Relaxed structures from a DFT study of gaseous Al(OMe); name: methoxoaluminium

They can include metastable forms and fragments. An ion may have rearranged or come apart. Learned potentials proposed many of the starting structures.

The neutral form of Al(OMe) (1 Al, 1 C, 3 H and 1 O atoms, singlet), relaxed in ωB97X-D3(BJ):
6
pbc="F F F"
Al 0.168 -2.395 0.762
C -0.037 0.526 -0.167
O 0.051 -0.803 0.254
H -0.783 0.628 -0.962
H -0.328 1.174 0.666
H 0.928 0.871 -0.553

The cation of Al(OMe) (1 Al, 1 C, 3 H and 1 O atoms, charge +1, doublet), relaxed in ωB97X-D3(BJ):
6
pbc="F F F"
Al 0.185 -2.336 0.741
C -0.043 0.543 -0.172
O 0.063 -0.82 0.258
H -0.791 0.598 -0.961
H -0.342 1.151 0.68
H 0.929 0.863 -0.546
